Relaxed surfaces of ReV2H (I-4m2)

Miller indices refer to the conventional cell with roughly a = 3.0 Å, c = 9.4 Å. A slab's termination, or an adsorbate's site, needn't be the most stable one. Unless it was free, the lattice is the bulk crystal's, which may come from another functional.

A (103) slab (7 H, 7 Re and 14 V atoms), relaxed in r2SCAN with the first 12 atoms held:
28
Lattice="3.0629 0 0 -1.5315 6.5006 0 0 0 28.1357" pbc="T T F"
H 0 3.798 11.614
V 0 2.14 12.123
Re 1.531 0.006 12.155
V 1.531 4.373 12.188
H 0 1.633 13.781
Re 0 4.342 14.322
V 1.531 6.476 14.29
V 1.531 2.208 14.355
H 1.531 5.969 15.947
V 1.531 0.043 16.522
Re 0 2.178 16.489
V 1.531 4.312 16.456
H 1.531 1.532 6.822
V -0.001 2.165 7.817
V 0 6.484 7.811
Re 1.531 4.337 7.996
H 0 5.972 9.438
V 0 4.297 9.943
V 0 0.06 10.016
Re 1.531 2.148 9.966
H 1.531 3.758 18.083
Re 0 0.041 18.669
V 1.531 2.131 18.666
V 0 4.38 18.702
V 1.531 0 20.736
Re 1.531 4.402 20.689
V 0 2.223 20.759
H 1.531 1.579 21.716

A (103) slab (14 H, 14 Re and 28 V atoms), relaxed in r2SCAN with the first 26 atoms held:
56
Lattice="6.1258 0 0 -1.5315 6.5006 0 0 0 29.7281" pbc="T T F"
H 0 3.798 11.614
H 3.063 3.798 11.614
V 0 2.14 12.123
V 3.063 2.14 12.123
Re 1.531 0.006 12.155
Re 4.594 0.006 12.155
V 1.531 4.373 12.188
V 4.594 4.373 12.188
H 0 1.633 13.781
H 3.063 1.633 13.781
Re 0 4.342 14.322
Re 3.063 4.342 14.322
V 1.531 6.476 14.29
V 4.594 6.476 14.29
V 1.531 2.208 14.355
V 4.594 2.208 14.355
H 1.531 5.969 15.947
H 4.594 5.969 15.947
V 1.531 0.043 16.522
V 4.594 0.043 16.522
Re 0 2.178 16.489
Re 3.063 2.178 16.489
V 1.531 4.312 16.456
V 4.594 4.312 16.456
H 1.531 3.804 18.114
H 4.594 3.804 18.114
H 4.593 1.552 6.87
V -0.006 6.471 7.807
V 3.064 6.476 7.821
V -0.009 2.168 7.863
V 3.07 2.181 7.866
Re 1.533 4.293 7.967
Re 4.594 4.348 7.98
H 0.007 5.982 9.434
H 3.056 5.972 9.444
V 0.004 4.297 9.938
V 3.06 4.297 9.943
V 0.001 0.044 10.013
V 3.062 0.051 10.018
Re 1.53 2.147 9.965
Re 4.596 2.146 9.969
Re -0.001 0.058 18.673
Re 3.063 0.058 18.671
V 1.533 2.149 18.665
V 4.594 2.151 18.664
V 0 4.395 18.683
V 3.063 4.397 18.709
V 4.593 0.043 20.742
Re 1.498 4.421 20.719
Re 4.626 4.418 20.719
V 1.532 0.032 20.751
V -0.001 2.231 20.755
V 3.067 2.213 20.764
H 1.534 1.606 21.722
H 4.594 1.603 21.723
H 3.065 4.874 21.731

A (001) slab (6 H, 6 Re and 12 V atoms), relaxed in r2SCAN:
24
Lattice="4.3316 0 0 0 4.3316 0 0 0 28.3566" pbc="T T F"
H 1.083 1.083 6.802
V 0.207 0.205 8.133
V 1.959 1.961 8.133
Re 4.325 2.172 9.574
Re 2.172 4.325 9.574
V 0.009 0.009 11.058
V 2.157 2.156 11.058
H 3.249 1.083 11.875
H 1.083 3.249 11.872
V 0 2.167 12.703
V 2.166 4.33 12.703
Re 0.002 0 14.178
Re 2.164 2.166 14.178
V 2.166 0.001 15.654
V 0 2.164 15.654
H 1.083 1.083 16.484
H 3.249 3.249 16.482
V 2.157 2.175 17.298
V 0.009 4.322 17.298
Re 2.172 0.006 18.782
Re 4.325 2.16 18.782
V 1.959 2.371 20.224
V 0.207 4.127 20.224
H 1.083 3.249 21.555

A (101) slab (5 H, 5 Re and 10 V atoms), relaxed in r2SCAN with the first 6 atoms held:
20
Lattice="3.0629 0 0 -1.5315 4.8472 0 0 0 28.1067" pbc="T T F"
V 0 4.806 12.109
Re 1.531 2.912 13.092
H 1.531 0.246 13.819
V 0 1.017 14.075
V 0 3.838 15.015
Re 1.531 1.944 15.998
H 1.531 1.847 7.521
Re 1.531 4.722 7.547
V 0 2.951 8.244
V 1.531 0.942 9.178
Re 1.531 3.857 10.22
H 1.531 1.202 10.904
V 0 1.986 11.16
H 0 4.121 16.733
V 0 0.048 16.96
V 0 2.873 17.925
Re 1.531 0.952 18.893
V 1.531 3.791 19.854
V 0 1.941 20.546
H 0 3.69 21.011

A (105) slab (7 H, 7 Re and 14 V atoms), relaxed in r2SCAN with the first 9 atoms held:
28
Lattice="3.0629 0 0 -1.5315 8.9322 0 0 0 24.9937" pbc="T T F"
Re 0 7.361 10.92
H 0 2.239 11.314
V 0 0.507 11.406
V 1.531 2.657 12.011
Re 0 4.736 12.497
H 1.531 8.545 12.891
V 1.531 6.814 12.983
V 1.531 0.032 13.588
Re 0 2.11 14.074
V 0 1.76 7.422
H 0.001 7.446 7.724
Re 1.532 3.622 7.903
V 0.001 5.733 8.3
V 1.532 7.853 8.825
Re 1.532 1.026 9.324
H 0 4.879 9.774
V 0 3.143 9.868
V 1.531 5.298 10.463
H 1.531 5.838 14.403
V 1.531 4.117 14.597
V 0 6.316 15.142
Re 1.532 8.434 15.599
V 1.531 1.537 16.244
V 0 3.781 16.623
Re 1.532 5.894 17.099
H 1.531 2.978 17.385
V 0 7.925 17.487
H 1.531 0.756 17.853

A (116) slab (9 H, 9 Re and 18 V atoms), relaxed in r2SCAN:
36
Lattice="4.3316 0 0 0 7.9603 0 0 0 24.6457" pbc="T T F"
H 1.098 4.711 6.87
H 2.508 3.077 7.292
V 0.056 3.369 7.528
V 0.068 6.106 7.499
Re 0.044 0.747 7.576
V 2.233 1.738 8.533
V 2.225 4.408 8.532
Re 2.221 7.036 8.58
V 0.014 2.704 9.809
Re 0.046 5.297 9.786
V 0.059 7.955 9.79
H 1.163 1.373 9.865
Re 2.222 3.559 11.036
V 2.216 6.177 11.009
V 2.22 0.925 11.126
H 3.303 7.53 11.101
Re 0.051 1.778 12.323
V 0.054 4.404 12.264
H 1.146 5.758 12.323
V 0.054 7.113 12.381
V 2.22 2.631 13.52
H 3.303 3.987 13.545
V 2.216 5.34 13.637
Re 2.222 7.958 13.609
V 0.014 0.852 14.836
H 1.163 2.184 14.781
V 0.059 3.562 14.855
Re 0.046 6.22 14.86
V 2.233 1.818 16.112
Re 2.221 4.48 16.066
V 2.225 7.109 16.114
V 0.056 0.188 17.118
Re 0.044 2.809 17.07
V 0.068 5.41 17.147
H 2.508 0.48 17.354
H 1.098 6.806 17.776

A (102) slab (9 H, 9 Re and 18 V atoms), relaxed in r2SCAN with the first 12 atoms held:
36
Lattice="3.0629 0 0 0 11.051 0 0 0 25.5811" pbc="T T F"
H 1.531 0.216 11.104
Re 1.531 2.979 11.104
V 0 0.893 11.555
V 1.531 9.741 11.928
H 0 4.893 12.379
Re 0 7.655 12.379
V 1.531 5.569 12.829
V 0 3.367 13.203
Re 1.531 1.281 13.653
H 1.531 9.569 13.653
V 0 10.246 14.104
V 1.531 8.044 14.477
H 0 8.056 6.867
Re 0 10.856 7.501
V 1.531 8.949 7.734
H 1.531 1.84 8.059
V 0 6.725 8.144
Re 1.531 4.709 8.717
V 0 2.582 8.97
V 1.531 0.445 9.344
H 0 6.601 9.841
Re 0 9.333 9.858
V 1.531 7.292 10.272
V 0 5.055 10.653
H 0 3.188 14.907
Re 0 5.998 14.908
V 1.531 3.893 15.373
V 0 1.685 15.727
Re 1.531 10.653 16.211
V 0 8.487 16.604
V 1.531 6.345 16.964
Re 0 4.307 17.303
H 1.531 8.02 17.662
V 1.531 2.16 17.823
V 0 0.237 18.061
H 0 1.891 18.936
